Relaxed point defects in MoCoB (Pnma)

Each is one defect in a periodic cell, named by the atoms that it adds and removes. Nearby atoms may have rearranged, and its site needn't be the most stable one. Unless it was free, the lattice is the bulk crystal's, which may come from another functional.

Cu in place of one Mo atom (B24Co24CuMo23, net moment 2.3 μB), relaxed in r2SCAN:
72
Lattice="5.7078 -3.2233 -6.5647 11.4155 -6.4465 0 0 -9.6698 0" pbc="T T T"
Co 13.463 -16.925 -6.184
Co 7.715 -13.668 -6.172
Co 13.446 -13.696 -6.181
Co 7.718 -10.5 -6.176
Co 13.462 -10.47 -6.187
Co 7.753 -7.25 -6.185
B 15.577 -16.913 -5.742
B 9.866 -13.693 -5.736
B 15.555 -13.696 -5.748
B 9.867 -10.476 -5.742
B 15.58 -10.481 -5.743
B 9.852 -7.251 -5.739
Mo 11.569 -15.312 -5.42
Cu 5.845 -12.081 -5.433
Mo 11.573 -12.084 -5.422
Mo 11.573 -8.859 -5.423
Mo 5.859 -8.842 -5.423
Mo 5.858 -5.66 -5.421
Mo 14.423 -15.311 -4.422
Mo 8.719 -12.084 -4.422
Mo 14.424 -12.079 -4.427
Mo 8.712 -8.864 -4.419
Mo 14.43 -8.867 -4.418
Mo 8.712 -5.638 -4.418
B 12.711 -13.697 -4.095
B 7.005 -10.465 -4.112
B 12.712 -10.473 -4.097
B 7.006 -7.251 -4.086
B 12.715 -7.251 -4.099
B 7.005 -4.037 -4.11
Co 10.602 -13.69 -3.652
Co 4.903 -10.486 -3.689
Co 10.6 -10.479 -3.656
Co 10.603 -7.254 -3.651
Co 4.889 -7.25 -3.653
Co 4.906 -4.014 -3.689
Co 12.232 -15.308 -2.899
Co 6.532 -12.087 -2.946
Co 12.241 -12.088 -2.895
Co 6.531 -8.868 -2.899
Co 12.24 -8.86 -2.905
Co 6.53 -5.635 -2.896
B 10.127 -15.306 -2.463
B 4.419 -12.085 -2.463
B 4.434 -8.876 -2.482
B 10.123 -8.862 -2.456
B 4.43 -5.625 -2.478
B 10.124 -12.088 -2.449
Mo 8.406 -13.7 -2.136
Mo 2.708 -10.477 -2.145
Mo 8.404 -10.475 -2.137
Mo 2.711 -7.253 -2.145
Mo 8.414 -7.244 -2.138
Mo 2.705 -4.02 -2.139
Mo 11.271 -13.687 -1.137
Mo 5.554 -10.481 -1.137
Mo 11.263 -10.473 -1.139
Mo 5.559 -7.25 -1.142
Mo 11.272 -7.261 -1.138
Mo 5.551 -4.021 -1.129
B 1.578 -8.862 -0.854
B 7.271 -12.088 -0.807
B 7.265 -8.861 -0.82
B 1.567 -5.636 -0.815
B 7.277 -5.638 -0.811
B 1.565 -2.418 -0.813
Co 9.37 -12.077 -0.378
Co 3.675 -8.863 -0.381
Co 9.368 -8.869 -0.382
Co 3.667 -5.654 -0.373
Co 9.433 -5.64 -0.352
Co 3.663 -2.4 -0.365

Cu in place of one Co atom (B24Co23CuMo24), relaxed in r2SCAN:
72
Lattice="5.7078 -3.2233 -6.5647 11.4155 -6.4465 0 0 -9.6698 0" pbc="T T T"
Co 13.456 -16.931 -6.186
Co 7.75 -13.698 -6.191
Co 13.457 -13.686 -6.183
Co 7.752 -10.47 -6.19
Co 13.458 -10.474 -6.184
Co 7.748 -7.254 -6.182
B 9.86 -10.471 -5.751
B 15.564 -16.922 -5.746
B 9.856 -13.702 -5.745
B 15.569 -13.695 -5.744
B 15.564 -10.474 -5.748
B 9.859 -7.249 -5.746
Mo 5.867 -12.086 -5.456
Mo 11.575 -15.308 -5.422
Mo 11.571 -12.083 -5.424
Mo 5.863 -8.862 -5.423
Mo 11.574 -8.864 -5.422
Mo 5.865 -5.639 -5.422
Mo 14.429 -15.311 -4.422
Mo 8.719 -12.085 -4.432
Mo 14.433 -12.082 -4.419
Mo 8.726 -8.856 -4.427
Mo 14.427 -8.864 -4.419
Mo 8.724 -5.646 -4.425
B 12.714 -13.694 -4.098
B 12.711 -10.476 -4.097
B 7.023 -10.447 -4.147
B 7.002 -7.251 -4.092
B 12.709 -7.25 -4.095
B 7.022 -4.053 -4.146
Co 10.599 -13.696 -3.66
Co 4.89 -10.485 -3.659
Co 10.598 -10.474 -3.66
Co 10.604 -7.25 -3.66
Co 4.898 -7.25 -3.658
Co 4.891 -4.015 -3.657
Co 12.234 -15.303 -2.902
Cu 6.543 -12.084 -2.902
Co 12.233 -12.087 -2.904
Co 6.528 -8.881 -2.903
Co 12.234 -8.865 -2.903
Co 6.528 -5.621 -2.901
B 10.124 -15.309 -2.465
B 10.118 -12.084 -2.465
B 4.418 -8.86 -2.464
B 10.125 -8.862 -2.465
B 4.419 -5.64 -2.462
B 4.362 -12.086 -2.431
Mo 8.423 -13.717 -2.126
Mo 2.7 -10.472 -2.141
Mo 8.423 -10.452 -2.126
Mo 8.409 -7.252 -2.14
Mo 2.703 -7.247 -2.14
Mo 2.699 -4.031 -2.137
Mo 11.264 -13.696 -1.138
Mo 5.545 -10.46 -1.123
Mo 11.264 -10.474 -1.139
Mo 5.558 -7.251 -1.144
Mo 11.266 -7.251 -1.141
Mo 5.548 -4.04 -1.124
B 7.291 -12.085 -0.774
B 1.571 -8.859 -0.821
B 7.269 -8.856 -0.813
B 1.56 -5.64 -0.816
B 7.27 -5.646 -0.814
B 1.561 -2.418 -0.815
Co 9.385 -12.085 -0.375
Co 3.675 -8.861 -0.379
Co 9.384 -8.862 -0.377
Co 3.677 -5.637 -0.38
Co 9.383 -5.64 -0.379
Co 3.67 -2.418 -0.372

Cu in place of one B atom (B23Co24CuMo24), relaxed in r2SCAN:
72
Lattice="5.7078 -3.2233 -6.5647 11.4155 -6.4465 0 0 -9.6698 0" pbc="T T T"
Co 7.757 -13.703 -6.183
Co 7.736 -10.478 -6.175
Co 13.452 -10.476 -6.191
Co 7.754 -7.248 -6.183
Co 13.484 -17.031 -6.097
Co 13.481 -13.59 -6.101
B 15.578 -16.934 -5.742
B 9.856 -13.694 -5.742
B 15.58 -13.684 -5.733
B 9.85 -10.476 -5.742
B 15.57 -10.478 -5.746
B 9.859 -7.255 -5.746
Mo 11.535 -15.308 -5.355
Mo 5.855 -12.093 -5.445
Mo 11.564 -12.077 -5.421
Mo 5.867 -8.861 -5.422
Mo 11.567 -8.876 -5.422
Mo 5.868 -5.638 -5.429
Mo 14.407 -15.306 -4.445
Mo 8.718 -12.084 -4.418
Mo 14.427 -12.074 -4.412
Mo 8.716 -8.863 -4.423
Mo 14.439 -8.882 -4.408
Mo 8.717 -5.644 -4.425
B 12.708 -13.689 -4.078
B 6.998 -10.468 -4.111
B 12.714 -10.476 -4.098
B 7.006 -7.252 -4.107
B 12.713 -7.262 -4.08
B 7.003 -4.036 -4.114
Co 10.601 -13.686 -3.655
Co 4.871 -10.459 -3.679
Co 10.603 -10.478 -3.662
Co 10.604 -7.264 -3.658
Co 4.889 -7.248 -3.664
Co 4.883 -4.051 -3.674
Co 6.487 -12.085 -3.016
Co 12.23 -15.31 -2.899
Co 12.23 -12.08 -2.899
Co 6.521 -8.859 -2.909
Co 12.237 -8.871 -2.901
Co 6.527 -5.647 -2.91
B 10.14 -15.32 -2.474
B 4.438 -12.088 -2.451
B 10.108 -12.081 -2.455
B 10.139 -8.861 -2.464
B 4.39 -8.846 -2.492
B 4.399 -5.659 -2.473
Mo 8.436 -13.747 -2.164
Mo 8.434 -10.424 -2.165
Mo 2.701 -10.479 -2.142
Mo 2.694 -7.252 -2.136
Mo 8.411 -7.255 -2.149
Mo 2.701 -4.026 -2.136
Mo 5.492 -10.387 -1.163
Mo 5.495 -4.118 -1.161
Mo 11.27 -13.696 -1.147
Mo 11.272 -10.473 -1.143
Mo 5.545 -7.252 -1.142
Mo 11.273 -7.258 -1.143
Cu 7.182 -12.088 -0.84
B 1.562 -8.867 -0.819
B 7.263 -8.852 -0.833
B 7.265 -5.653 -0.835
B 1.559 -5.639 -0.815
B 1.571 -2.417 -0.816
Co 9.447 -12.083 -0.362
Co 3.654 -8.851 -0.37
Co 9.4 -8.848 -0.384
Co 3.653 -5.654 -0.367
Co 9.397 -5.659 -0.392
Co 3.686 -2.416 -0.378
